Relaxed structures from a DFT study of As on B's site in Al7BN8 (Cm)

They can include metastable forms and reference structures, such as a clean host or a free molecule. Learned potentials proposed many of the starting structures, and made any amorphous part.

A periodic cell (Al105AsB14N120, charge -2), relaxed in r2SCAN:
240
Lattice="9.7746 -9.1373 5.2844 -9.7746 -9.1373 -5.2844 4.8652 -9.1373 -10.5552" pbc="T T T"
N -1.487 -20.633 -13.563
N -1.766 -16.483 -13.274
Al -4.946 -16.666 -13.188
Al -0.021 -22.815 -13.137
Al 0.038 -13.694 -13.128
As -2.503 -18.297 -12.695
N 0.897 -21.375 -12.255
N 0.521 -18.314 -12.258
N -4.265 -15.215 -12.278
N 0.826 -15.211 -12.279
Al -2.423 -15.119 -12.239
N 3.012 -21.341 -10.665
N 2.993 -15.218 -10.68
N -1.925 -12.181 -10.677
N 3.104 -24.365 -10.552
Al -4.918 -15.224 -10.556
Al -0.029 -12.184 -10.561
Al 4.849 -9.146 -10.559
Al 0.125 -21.329 -10.537
N 3.111 -18.281 -10.542
N -1.777 -15.231 -10.515
Al 0.111 -15.232 -10.529
N 3.11 -12.191 -10.547
Al -0.028 -18.288 -10.426
N 5.453 -25.902 -9.657
Al 2.471 -22.878 -9.65
N -1.673 -18.274 -9.69
Al 2.46 -10.703 -9.664
N 5.449 -10.654 -9.659
N 5.488 -22.832 -9.634
N 0.668 -19.833 -9.625
Al 2.509 -19.789 -9.645
N 5.484 -19.82 -9.635
Al 2.505 -16.773 -9.648
N -4.299 -16.709 -9.627
N 0.665 -16.732 -9.633
N 5.476 -16.732 -9.633
N -4.292 -13.726 -9.636
Al -2.409 -13.724 -9.624
N 0.594 -13.674 -9.637
Al 2.478 -13.678 -9.649
N 5.493 -13.719 -9.631
N 0.584 -10.687 -9.645
Al -2.411 -16.666 -9.491
Al 4.927 -22.84 -7.861
Al 0.019 -19.817 -7.882
Al 4.937 -19.789 -7.855
Al 9.822 -19.806 -7.861
Al 4.932 -16.781 -7.853
Al 0.021 -16.736 -7.883
Al 9.812 -16.741 -7.861
Al 0.047 -13.715 -7.856
Al 4.947 -13.709 -7.859
N -6.751 -10.775 -7.859
Al -4.835 -10.671 -7.862
Al 4.859 -10.708 -7.901
Al 0.065 -10.65 -7.859
N 3.012 -22.961 -7.809
N 7.896 -22.645 -7.783
N 7.907 -19.922 -7.8
N 3.031 -19.673 -7.8
N 3.025 -16.886 -7.8
N 7.9 -16.699 -7.8
N -1.863 -13.783 -7.789
Al -4.838 -13.679 -7.849
N 3.025 -13.588 -7.805
N 2.972 -10.818 -7.813
N -1.852 -10.53 -7.8
N 2.951 -7.444 -7.824
N -1.889 -16.476 -7.669
N 7.855 -14.045 -7.738
N 0.633 -21.325 -6.994
Al 2.469 -21.315 -6.992
N 5.684 -21.315 -7.015
B 7.33 -21.308 -7.013
N 10.412 -21.316 -6.994
N 0.787 -18.277 -7.035
B 2.428 -18.274 -7.015
N 5.524 -18.288 -6.987
Al 7.362 -18.301 -6.974
N 10.569 -18.275 -7.016
N 5.66 -15.264 -7.009
B 7.317 -15.294 -7.011
N -4.1 -15.203 -6.994
N 0.639 -15.227 -6.994
Al 2.478 -15.237 -6.989
N 10.396 -15.222 -7.007
Al 7.389 -12.371 -6.993
B -7.331 -12.199 -7.03
N -4.254 -12.17 -6.978
Al -2.414 -12.163 -6.967
N 0.803 -12.188 -7.014
B 2.422 -12.185 -7.012
N 5.542 -12.175 -7.006
N -4.057 -9.134 -7.036
B -2.425 -9.136 -7.015
N 0.666 -9.138 -7.003
Al 2.515 -9.133 -6.984
N 5.309 -9.092 -7.042
B -2.441 -15.209 -6.944
N -6.844 -12.183 -5.554
N 2.955 -18.275 -5.415
N 12.72 -18.277 -5.397
N 7.84 -15.267 -5.37
N 2.972 -12.18 -5.408
N -1.868 -9.125 -5.422
N 2.955 -6.097 -5.41
N 3.117 -21.323 -5.271
Al 4.994 -21.321 -5.257
Al 0.098 -18.274 -5.28
Al 4.856 -18.283 -5.276
Al 9.869 -18.281 -5.261
N -1.927 -15.189 -5.342
Al -0.028 -15.221 -5.278
N 3.119 -15.233 -5.262
Al 4.996 -15.242 -5.257
Al 9.735 -15.236 -5.288
N -1.741 -12.186 -5.255
Al 0.123 -12.19 -5.258
Al 4.875 -12.181 -5.287
N -6.604 -9.147 -5.308
Al -4.732 -9.138 -5.274
Al 0.015 -9.134 -5.286
Al 0.108 -6.091 -5.259
N 7.997 -18.29 -5.25
N 8.009 -12.194 -5.25
Al -4.956 -12.135 -5.24
N 3.081 -9.133 -5.227
Al 4.958 -9.124 -5.215
N 0.586 -19.821 -4.378
Al 2.469 -19.829 -4.391
N 5.484 -19.777 -4.357
Al 7.364 -19.774 -4.355
Al -2.405 -16.78 -4.383
N 5.479 -16.789 -4.357
Al 7.362 -16.802 -4.354
N 0.59 -16.73 -4.37
Al 2.471 -16.723 -4.38
N 10.351 -16.735 -4.368
Al 12.22 -16.714 -4.389
N 10.365 -13.751 -4.353
N -4.309 -13.658 -4.351
N 0.62 -13.731 -4.364
Al 2.493 -13.737 -4.38
N 5.487 -13.686 -4.365
Al 7.373 -13.701 -4.353
N -4.167 -10.651 -4.412
Al -2.335 -10.673 -4.388
N 5.481 -10.69 -4.358
Al -7.277 -10.643 -4.36
N 0.6 -10.639 -4.353
Al 2.478 -10.636 -4.357
Al -7.295 -7.65 -4.439
N -4.237 -7.593 -4.378
Al -2.373 -7.598 -4.376
N 0.599 -4.548 -4.369
Al 2.477 -4.542 -4.385
Al -2.426 -13.645 -4.343
N 0.593 -7.633 -4.347
Al 2.47 -7.637 -4.349
Al 7.37 -10.752 -4.229
Al 0.06 -16.768 -2.589
Al 4.94 -16.75 -2.583
Al 9.839 -16.767 -2.581
Al 0.078 -13.695 -2.592
Al 4.949 -13.727 -2.583
Al 9.819 -13.698 -2.577
Al -4.716 -10.79 -2.643
Al 0.064 -10.668 -2.572
Al 4.952 -10.659 -2.572
Al -4.764 -7.588 -2.599
Al 0.052 -7.61 -2.568
Al 4.946 -7.608 -2.558
Al 0.062 -4.588 -2.594
N 3.023 -4.466 -2.564
N -1.86 -16.883 -2.529
N 7.923 -16.892 -2.519
N 3.024 -16.63 -2.545
N 3.034 -13.826 -2.542
N -1.824 -13.585 -2.52
N 7.911 -13.629 -2.509
N -1.844 -10.773 -2.518
N 3.036 -10.538 -2.518
N 3.029 -7.737 -2.509
N -1.87 -7.51 -2.513
N -1.852 -4.707 -2.521
N 7.884 -10.938 -2.394
N 0.814 -15.23 -1.756
Al 7.41 -9.138 -1.785
N 0.787 -3.052 -1.776
N 0.65 -18.278 -1.722
Al 2.498 -18.289 -1.727
Al 7.376 -15.254 -1.699
Al -2.404 -15.223 -1.723
B 2.452 -15.224 -1.736
N 5.535 -15.242 -1.721
N 10.563 -15.227 -1.729
B 12.182 -15.227 -1.728
B -2.405 -12.23 -1.689
N 0.666 -12.184 -1.72
Al 2.505 -12.187 -1.709
N 5.675 -12.208 -1.72
B 7.335 -12.203 -1.671
Al -2.448 -9.155 -1.695
N 0.823 -9.138 -1.735
B 2.453 -9.133 -1.714
N 5.553 -9.137 -1.736
B -2.424 -6.078 -1.704
N 0.652 -6.095 -1.72
Al 2.495 -6.081 -1.697
Al -2.387 -3.049 -1.716
N 2.97 -15.225 -0.185
N 7.842 -12.221 -0.062
N 2.986 -9.136 -0.128
Al 0.117 -15.222 -0.004
Al 4.869 -15.25 -0.005
N 8.011 -15.235 0.029
Al 0.024 -12.192 0.003
N 3.123 -12.188 0.026
Al 4.999 -12.196 0.028
Al 9.741 -12.191 0.003
Al 0.123 -9.138 0.015
Al 4.891 -9.134 -0.015
N 7.997 -9.137 -0.004
Al 0.021 -6.08 0.007
N 3.115 -6.073 0.038
Al 4.99 -6.069 0.038
Al 0.134 -3.056 -0.006
Al 7.357 -13.763 0.934
Al 2.502 -13.692 0.91
N 5.469 -13.75 0.931
Al 2.5 -10.688 0.91
N 5.487 -10.638 0.914
Al 7.372 -10.628 0.901
Al 2.496 -7.58 0.916
N 5.487 -7.635 0.914
Al 2.526 -4.533 0.94
Al 9.832 -10.649 2.688
N 7.914 -10.531 2.752
B 7.332 -9.137 3.553

A periodic cell (Al42AsB5N48, charge -2), relaxed in r2SCAN:
96
Lattice="9.7657 0 0.0055 4.8829 -9.1373 0.0027 -0.0177 0 -10.5579" pbc="T T T"
Al 4.997 -6.07 -10.539
Al 9.716 -6.115 -10.534
N 12.891 -6.087 -10.523
N 8.001 -3.055 -10.524
Al 9.872 -3.075 -10.532
Al 4.841 -3.036 -10.546
Al 7.368 -7.647 -9.663
N 10.434 -7.611 -9.678
Al 12.275 -7.597 -9.669
Al 2.479 -1.49 -9.686
N 5.526 -1.537 -9.672
Al 7.375 -1.548 -9.67
N 5.456 -7.621 -9.649
Al 2.473 -4.611 -9.621
N 10.351 -4.614 -9.611
N 5.472 -4.53 -9.615
Al 7.362 -4.542 -9.616
N 10.339 -1.522 -9.644
N 8.179 -7.081 -8.118
N 3.224 -1.935 -8.053
Al 4.846 -7.576 -7.886
Al 9.919 -7.537 -7.888
Al 5.018 -1.58 -7.879
Al 9.713 -1.581 -7.886
N 12.725 -7.495 -7.794
N 3.028 -4.803 -7.771
Al 4.932 -4.578 -7.843
Al 9.797 -4.578 -7.84
N 7.895 -4.311 -7.759
N 7.825 -1.635 -7.801
As 2.416 -0.009 -7.423
N 10.32 -9.13 -6.956
N 5.542 -6.107 -7
N 10.631 -6.056 -6.972
B 12.22 -6.09 -6.993
Al 7.39 -5.957 -6.983
Al 2.494 -3.175 -6.977
N 5.722 -3.073 -6.983
B 7.325 -3.037 -6.999
N 10.413 -3.045 -6.998
N 0.428 -0.016 -7.033
Al 12.217 -9.134 -6.947
N 12.785 -6.098 -5.376
N 7.892 -3.035 -5.381
Al 4.901 -6.096 -5.273
Al 9.776 -3.047 -5.27
N 8.015 -6.086 -5.244
Al 9.902 -6.091 -5.245
N 3.129 -3.053 -5.242
Al 5.014 -3.048 -5.247
Al 0.077 -0.005 -5.223
N 7.968 0 -5.213
Al 9.762 -9.136 -5.132
N 5.497 -7.591 -4.35
N 5.511 -4.598 -4.354
Al 7.392 -4.577 -4.351
N 3.229 -0.004 -4.408
N 10.442 -7.581 -4.33
Al 12.28 -7.626 -4.333
Al 2.51 -4.563 -4.35
N 10.394 -4.54 -4.347
N 5.557 -1.556 -4.334
N 10.378 -1.554 -4.344
Al 7.395 -1.511 -4.335
Al 7.383 -7.527 -4.23
Al 2.498 -1.614 -4.227
Al 4.972 -7.617 -2.561
Al 9.806 -7.593 -2.586
Al 4.955 -4.558 -2.573
Al 9.837 -4.584 -2.567
Al 4.922 -1.545 -2.589
Al 9.856 -1.526 -2.555
N 12.826 -7.751 -2.495
N 7.931 -4.636 -2.53
N 3.049 -4.504 -2.526
N 7.944 -1.392 -2.497
N 7.901 -7.328 -2.421
N 3.017 -1.813 -2.417
Al 7.446 -9.136 -1.819
N 5.713 -0.002 -1.763
N 5.687 -6.069 -1.728
B 7.359 -6.065 -1.676
N 10.425 -6.092 -1.694
Al 12.263 -6.109 -1.688
B 2.475 -3.077 -1.672
N 10.573 -3.072 -1.717
N 5.543 -3.048 -1.702
Al 7.381 -3.035 -1.693
N 0.702 -0.001 -1.738
B 7.358 -0.003 -1.733
N 7.837 -6.042 -0.156
N 2.96 -3.099 -0.14
N 3.172 0.001 -0.059
N 7.904 -0.007 -0.135
Al 0.035 -0.004 -0.015
Al 5.032 -0.001 -0.005

A periodic cell (Al42AsB5N48, charge -1, atomic moments summing to 0.6 μB), relaxed in r2SCAN:
96
Lattice="9.7657 0 0.0055 4.8829 -9.1373 0.0027 -0.0177 0 -10.5579" pbc="T T T"
Al 5.013 -6.082 -10.529
Al 9.751 -6.097 -10.543
N 12.912 -6.091 -10.53
N 8.035 -3.062 -10.531
Al 9.904 -3.068 -10.529
Al 4.852 -3.046 -10.53
Al 0.026 -0.009 -10.543
N 3.13 -0.014 -10.515
Al 5.022 -0.009 -10.54
Al 7.39 -7.566 -9.738
N 10.446 -7.603 -9.702
Al 12.286 -7.6 -9.674
Al 2.514 -1.603 -9.718
Al 7.408 -1.555 -9.67
N 5.574 -1.541 -9.702
N 5.499 -7.638 -9.614
Al 2.508 -4.601 -9.616
N 10.38 -4.607 -9.613
N 5.492 -4.544 -9.616
Al 7.381 -4.539 -9.616
N 10.388 -1.513 -9.613
N 8.157 -7.123 -8.163
N 3.318 -2.171 -8.218
Al 4.855 -7.562 -7.856
Al 9.911 -7.555 -7.927
Al 5.006 -1.622 -7.93
Al 9.769 -1.582 -7.854
N 12.733 -7.537 -7.802
N 3.014 -4.869 -7.758
Al 4.911 -4.553 -7.846
Al 9.815 -4.583 -7.84
N 7.914 -4.332 -7.759
N 7.872 -1.641 -7.802
N 5.528 -6.086 -6.993
N 10.611 -6.093 -6.979
B 12.209 -6.129 -6.997
Al 7.375 -5.985 -7.001
Al 2.506 -3.204 -7.018
N 5.75 -3.071 -6.979
N 10.428 -3.057 -6.982
B 7.338 -3.049 -6.998
N 0.465 0 -6.955
N 5.424 -0.019 -7.014
Al 7.322 -0.024 -6.975
As 7.299 -8.972 -6.892
N 12.758 -6.133 -5.369
N 7.884 -3.041 -5.369
Al 4.88 -6.104 -5.271
N 8.004 -6.095 -5.251
Al 9.883 -6.106 -5.253
N 3.12 -3.067 -5.266
Al 5.004 -3.06 -5.26
Al 9.768 -3.057 -5.265
Al 4.914 -0.023 -5.217
N 7.903 -0.017 -5.214
Al 9.754 -0.009 -5.166
N 3.044 -0.027 -4.998
Al 2.5 -4.577 -4.378
N 5.501 -4.604 -4.356
Al 7.381 -4.59 -4.368
N 10.387 -4.558 -4.357
N 5.473 -7.604 -4.332
N 10.375 -7.632 -4.331
Al 12.237 -7.641 -4.327
Al 7.357 -7.543 -4.28
Al 2.476 -1.631 -4.278
N 10.359 -1.553 -4.333
N 5.499 -1.541 -4.33
Al 7.36 -1.53 -4.328
Al 9.839 -7.601 -2.557
Al 4.958 -4.569 -2.579
Al 9.839 -4.588 -2.582
N 3.046 -4.481 -2.556
Al 4.959 -1.562 -2.558
N 12.808 -7.756 -2.496
Al 4.954 -7.629 -2.549
N 7.923 -7.46 -2.473
N 7.926 -4.683 -2.544
N 3.041 -1.702 -2.481
Al 9.837 -1.529 -2.548
N 7.928 -1.406 -2.498
N 5.703 -6.091 -1.733
B 7.361 -6.071 -1.719
N 10.436 -6.087 -1.707
Al 12.275 -6.094 -1.691
B 2.477 -3.089 -1.727
N 5.551 -3.07 -1.699
Al 7.39 -3.063 -1.688
N 10.582 -3.065 -1.738
N 0.683 -0.01 -1.71
Al 2.523 -0.016 -1.7
N 5.71 -0.01 -1.745
B 7.359 -0.011 -1.713
N 7.865 -6.04 -0.209
N 2.973 -3.116 -0.236
N 7.923 -0.009 -0.135

A periodic cell (Al42AsB5N48, charge +2), relaxed in HSE06:
96
Lattice="9.7657 0 0.0055 4.8829 -9.1373 0.0027 -0.0177 0 -10.5579" pbc="T T T"
Al 5 -6.09 -10.541
N 12.895 -6.102 -10.531
Al 9.883 -3.062 -10.539
N 8.012 -3.049 -10.534
N 3.12 -0.007 -10.523
Al 5.005 -0.007 -10.541
Al 7.352 -7.616 -9.733
Al 12.243 -7.592 -9.672
N 5.483 -1.56 -9.651
Al 7.36 -1.559 -9.674
Al 2.469 -1.535 -9.736
N 5.484 -7.646 -9.625
N 10.366 -7.591 -9.647
Al 2.48 -4.626 -9.649
N 5.484 -4.551 -9.625
N 10.367 -4.599 -9.623
Al 7.363 -4.526 -9.646
N 10.367 -1.505 -9.623
Al 4.863 -7.553 -7.889
N 7.965 -7.642 -7.855
Al 9.937 -7.591 -7.869
Al 4.947 -4.595 -7.856
Al 9.829 -4.557 -7.854
Al 5.055 -1.56 -7.871
Al 9.746 -1.599 -7.887
N 3.084 -1.512 -7.859
N 12.745 -7.496 -7.797
N 3.03 -4.736 -7.794
N 7.913 -4.417 -7.792
N 7.863 -1.655 -7.8
N 5.535 -6.112 -6.99
N 10.587 -6.074 -6.994
B 12.208 -6.088 -6.982
Al 7.362 -6.005 -6.956
Al 2.479 -3.146 -6.959
N 5.705 -3.076 -6.997
B 7.324 -3.063 -6.982
N 10.417 -3.039 -6.989
N 0.678 -0.007 -7.01
As 2.495 -0.009 -7.006
N 5.489 -0.006 -6.985
Al 7.354 -0.006 -6.974
N 12.739 -6.099 -5.4
N 7.856 -3.052 -5.404
Al 4.868 -6.098 -5.268
N 8.01 -6.101 -5.251
Al 9.752 -3.053 -5.266
N 3.127 -3.05 -5.253
N 3.029 -0.007 -5.269
Al 9.893 -6.088 -5.239
Al 5.01 -3.064 -5.241
Al 0.047 -0.007 -5.182
Al 4.968 -0.007 -5.218
N 7.967 -0.007 -5.244
Al 2.493 -4.553 -4.352
N 5.494 -4.61 -4.353
Al 7.375 -4.598 -4.35
N 10.377 -4.541 -4.35
N 5.493 -7.602 -4.349
N 10.378 -7.628 -4.335
Al 12.254 -7.638 -4.34
Al 7.362 -7.526 -4.281
Al 2.479 -1.625 -4.284
N 5.496 -1.523 -4.338
Al 7.372 -1.514 -4.343
N 10.375 -1.55 -4.346
Al 4.953 -7.63 -2.557
Al 9.851 -7.603 -2.553
Al 4.961 -4.566 -2.572
Al 9.843 -4.586 -2.57
Al 4.968 -1.548 -2.556
Al 9.836 -1.521 -2.554
N 12.806 -7.753 -2.508
N 7.93 -7.483 -2.486
N 7.923 -4.709 -2.514
N 3.041 -4.443 -2.517
N 3.047 -1.667 -2.49
N 7.924 -1.399 -2.511
N 5.718 -6.097 -1.731
B 7.343 -6.076 -1.715
N 10.437 -6.09 -1.706
Al 12.273 -6.096 -1.697
B 2.46 -3.076 -1.715
N 5.554 -3.06 -1.71
Al 7.39 -3.056 -1.7
N 10.601 -3.054 -1.729
N 0.67 -0.006 -1.709
Al 2.506 -0.007 -1.702
N 5.715 -0.006 -1.733
B 7.343 -0.006 -1.721
N 7.868 -6.073 -0.131
N 2.985 -3.079 -0.135
N 7.866 -0.007 -0.129
Al 9.77 -6.084 -0.002
Al 4.887 -3.067 -0.005
Al 9.759 -0.007 0.002

A periodic cell (Al42AsB5N48, charge +1, net moment 1 μB), relaxed in HSE06:
96
Lattice="9.7657 0 0.0055 4.8829 -9.1373 0.0027 -0.0177 0 -10.5579" pbc="T T T"
Al -0.011 -0.007 -10.555
Al 5 -6.088 -10.538
N 12.897 -6.102 -10.532
Al 9.883 -3.063 -10.536
N 8.014 -3.049 -10.535
N 3.116 -0.007 -10.51
Al 5.004 -0.007 -10.538
Al 7.36 -7.587 -9.728
N 10.388 -7.592 -9.663
Al 12.254 -7.596 -9.668
Al 2.477 -1.565 -9.731
N 5.505 -1.559 -9.666
Al 7.371 -1.555 -9.672
N 5.483 -7.641 -9.624
Al 2.482 -4.627 -9.642
N 10.365 -4.602 -9.62
N 5.483 -4.549 -9.622
Al 7.365 -4.524 -9.639
N 10.366 -1.509 -9.622
N 3.124 -1.72 -7.952
Al 4.871 -7.564 -7.874
Al 9.911 -7.566 -7.888
N 8.005 -7.433 -7.948
Al 4.939 -4.592 -7.851
Al 5.028 -1.587 -7.891
Al 9.754 -1.588 -7.872
N 12.744 -7.507 -7.794
N 3.027 -4.781 -7.788
Al 9.823 -4.559 -7.848
N 7.91 -4.371 -7.784
N 7.861 -1.644 -7.797
N 5.531 -6.105 -6.986
N 10.598 -6.076 -6.99
B 12.211 -6.102 -6.987
Al 7.363 -5.969 -6.969
Al 2.481 -3.182 -6.972
N 5.716 -3.076 -6.993
B 7.329 -3.05 -6.99
N 10.415 -3.046 -6.983
N 0.649 -0.006 -6.998
As 2.54 -0.007 -7.022
N 5.448 -0.007 -6.995
Al 7.332 -0.007 -6.972
N 12.743 -6.106 -5.394
N 7.86 -3.046 -5.396
Al 4.87 -6.099 -5.266
N 3.121 -3.053 -5.252
Al 9.753 -3.053 -5.264
N 8.003 -6.098 -5.249
Al 9.888 -6.092 -5.243
Al 5.006 -3.059 -5.246
Al 0.045 -0.007 -5.19
N 3.022 -0.007 -5.153
Al 4.938 -0.007 -5.208
N 7.954 -0.007 -5.24
Al 2.492 -4.558 -4.357
N 5.493 -4.605 -4.354
Al 7.375 -4.593 -4.355
N 10.376 -4.546 -4.351
N 5.482 -7.599 -4.341
N 10.381 -7.626 -4.332
Al 12.253 -7.638 -4.338
Al 7.358 -7.532 -4.271
Al 2.475 -1.62 -4.274
N 10.365 -1.552 -4.339
N 5.498 -1.525 -4.335
Al 7.37 -1.513 -4.34
Al 4.951 -7.629 -2.553
Al 9.847 -7.6 -2.553
Al 4.959 -4.568 -2.575
Al 9.842 -4.584 -2.572
Al 4.964 -1.551 -2.556
Al 9.834 -1.522 -2.551
N 12.804 -7.756 -2.503
N 7.926 -7.466 -2.471
N 7.924 -4.699 -2.523
N 3.041 -4.452 -2.525
N 3.043 -1.684 -2.474
N 7.922 -1.396 -2.505
N 5.714 -6.094 -1.731
B 7.35 -6.073 -1.711
N 10.438 -6.087 -1.708
Al 12.274 -6.096 -1.696
B 2.467 -3.078 -1.714
N 5.555 -3.063 -1.711
Al 7.391 -3.055 -1.699
N 10.597 -3.057 -1.728
N 0.673 -0.006 -1.708
Al 2.511 -0.007 -1.694
N 5.711 -0.006 -1.734
B 7.344 -0.007 -1.717
N 7.866 -6.056 -0.155
N 2.983 -3.096 -0.16
N 7.878 -0.007 -0.131
Al 9.769 -6.087 -0.001
Al 4.886 -3.065 -0.004

A periodic cell (Al42AsB5N48), relaxed in HSE06:
96
Lattice="9.7657 0 0.0055 4.8829 -9.1373 0.0027 -0.0177 0 -10.5579" pbc="T T T"
Al 4.894 -9.128 -10.535
Al 4.997 -6.071 -10.521
Al 9.761 -6.062 -10.544
N 12.891 -6.077 -10.52
Al 4.835 -3.03 -10.519
N 8.044 -3.046 -10.528
Al 9.915 -3.05 -10.536
N 3.123 -0.021 -10.484
Al 5.017 0.001 -10.532
Al 7.36 -7.602 -9.686
Al 12.241 -7.575 -9.656
Al 2.523 -1.638 -9.739
N 5.594 -1.525 -9.707
Al 7.422 -1.537 -9.673
N 5.482 -7.622 -9.604
N 10.364 -7.577 -9.647
Al 2.527 -4.561 -9.611
N 10.396 -4.58 -9.613
N 5.482 -4.535 -9.617
Al 7.362 -4.506 -9.62
N 10.399 -1.495 -9.606
N 3.41 -2.397 -8.341
Al 5.035 -1.676 -7.952
Al 9.873 -7.605 -7.868
Al 4.833 -7.523 -7.857
N 7.945 -7.492 -7.851
Al 4.87 -4.526 -7.856
Al 9.783 -1.551 -7.853
N 12.707 -7.55 -7.787
Al 9.85 -4.556 -7.841
N 7.94 -4.383 -7.775
N 7.894 -1.654 -7.79
N 2.977 -4.923 -7.74
N 5.464 -9.061 -6.964
As 7.364 -9.136 -7.029
B 12.185 -6.157 -6.994
N 5.505 -6.057 -6.985
N 10.554 -6.111 -6.98
Al 2.515 -3.242 -7.03
N 5.786 -3.089 -6.971
B 7.352 -3.062 -6.979
N 10.445 -3.025 -6.982
N 5.412 -0.067 -7.017
Al 7.308 -0.044 -6.971
Al 7.336 -5.955 -6.948
N 12.727 -6.124 -5.37
N 7.886 -3.036 -5.367
Al 4.854 -6.078 -5.263
N 3.125 -3.033 -5.289
Al 5.014 -3.045 -5.257
Al 9.772 -3.034 -5.264
Al 4.897 -9.108 -5.179
N 7.88 -9.068 -5.18
N 7.984 -6.072 -5.227
Al 9.866 -6.088 -5.237
Al 4.912 -0.005 -5.226
N 7.922 -0.002 -5.229
Al 2.492 -4.549 -4.387
N 10.375 -4.538 -4.357
N 5.466 -7.573 -4.321
N 10.358 -7.625 -4.33
Al 12.232 -7.635 -4.323
Al 7.342 -7.506 -4.255
N 5.49 -4.586 -4.343
Al 7.37 -4.572 -4.336
Al 2.48 -1.578 -4.323
N 5.489 -1.513 -4.333
Al 7.362 -1.507 -4.329
N 10.366 -1.52 -4.348
Al 9.835 -4.574 -2.577
N 3.036 -4.455 -2.568
Al 4.954 -4.548 -2.565
Al 4.96 -1.541 -2.552
Al 9.838 -1.505 -2.558
N 12.798 -7.744 -2.49
Al 4.946 -7.614 -2.537
Al 9.839 -7.59 -2.547
N 7.918 -4.692 -2.501
N 3.043 -1.649 -2.524
N 7.923 -1.382 -2.496
N 7.92 -7.454 -2.45
B 2.466 -3.087 -1.762
N 10.581 -3.046 -1.755
N 5.56 -9.132 -1.697
N 10.595 -9.126 -1.729
B 12.235 -9.124 -1.704
N 5.71 -6.08 -1.713
B 7.346 -6.065 -1.688
N 10.432 -6.074 -1.703
Al 12.271 -6.073 -1.689
N 5.548 -3.049 -1.691
Al 7.385 -3.04 -1.678
Al 2.516 -0.007 -1.68
N 2.962 -3.104 -0.3
N 12.787 -9.114 -0.126
N 7.871 -6.056 -0.116

A periodic cell (Al42AsB5N48, charge -1, net moment 1 μB), relaxed in HSE06:
96
Lattice="9.7657 0 0.0055 4.8829 -9.1373 0.0027 -0.0177 0 -10.5579" pbc="T T T"
Al 9.902 -9.134 -10.548
Al 4.992 -6.06 -10.535
N 12.887 -6.075 -10.523
Al 9.91 -3.057 -10.548
Al 4.823 -3.019 -10.515
N 8.036 -3.048 -10.534
N 3.137 -0.013 -10.538
Al 7.356 -7.602 -9.729
N 10.373 -7.579 -9.66
Al 12.241 -7.577 -9.666
Al 2.514 -1.583 -9.693
N 5.591 -1.516 -9.705
Al 7.419 -1.537 -9.682
N 5.472 -7.614 -9.634
Al 2.515 -4.561 -9.615
N 10.386 -4.587 -9.619
N 5.478 -4.528 -9.62
Al 7.36 -4.508 -9.623
N 10.372 -1.504 -9.634
N 3.426 -2.371 -8.307
Al 9.874 -7.599 -7.875
Al 4.82 -7.514 -7.883
N 7.967 -7.415 -7.946
Al 4.867 -4.513 -7.859
Al 5.055 -1.658 -7.934
Al 9.76 -1.55 -7.877
N 12.7 -7.537 -7.799
Al 9.848 -4.553 -7.846
N 7.94 -4.375 -7.778
N 7.877 -1.655 -7.797
N 2.975 -4.91 -7.748
As 7.305 -9.134 -7.336
N 5.414 -9.063 -7.023
B 12.185 -6.151 -7
N 5.507 -6.055 -7.004
N 10.562 -6.102 -6.987
Al 7.343 -5.962 -6.962
Al 2.523 -3.232 -7.015
N 5.791 -3.09 -6.969
B 7.359 -3.065 -6.982
N 10.449 -3.016 -6.999
N 5.42 -0.051 -7.002
Al 7.316 -0.033 -6.965
N 12.743 -6.124 -5.384
N 7.903 -3.045 -5.382
Al 4.87 -6.081 -5.275
N 3.135 -3.052 -5.276
Al 5.023 -3.045 -5.254
Al 9.786 -3.038 -5.274
Al 4.958 -9.114 -5.207
N 7.993 -6.083 -5.239
Al 9.876 -6.099 -5.242
Al 4.878 -0.011 -5.194
N 7.964 -0.006 -5.236
N 7.966 -9.115 -4.883
Al 2.503 -4.56 -4.382
N 10.386 -4.545 -4.365
N 10.37 -1.537 -4.353
N 5.475 -7.569 -4.333
N 10.403 -7.615 -4.335
Al 12.261 -7.641 -4.336
Al 7.367 -7.536 -4.251
N 5.502 -4.591 -4.348
Al 7.382 -4.581 -4.349
Al 2.498 -1.584 -4.296
N 5.534 -1.532 -4.332
Al 7.391 -1.51 -4.341
Al 4.961 -7.611 -2.552
Al 9.837 -7.59 -2.569
Al 9.842 -4.575 -2.586
N 3.046 -4.472 -2.561
Al 4.96 -4.548 -2.57
Al 4.959 -1.549 -2.568
Al 9.847 -1.511 -2.567
N 12.813 -7.747 -2.494
N 7.927 -4.675 -2.516
N 3.04 -1.715 -2.485
N 7.934 -1.384 -2.498
N 7.92 -7.412 -2.433
N 10.583 -3.053 -1.756
N 5.572 -9.133 -1.716
N 10.602 -9.128 -1.746
B 12.24 -9.127 -1.72
N 5.712 -6.074 -1.721
B 7.359 -6.065 -1.69
N 10.438 -6.077 -1.709
Al 12.277 -6.082 -1.695
B 2.475 -3.071 -1.74
N 5.549 -3.05 -1.686
Al 7.386 -3.038 -1.687
Al 2.532 -0.013 -1.726
N 2.951 -3.095 -0.26
N 12.787 -9.116 -0.136
N 7.867 -6.039 -0.135
Al 4.912 -9.128 0.002
Al 9.772 -6.068 0.004
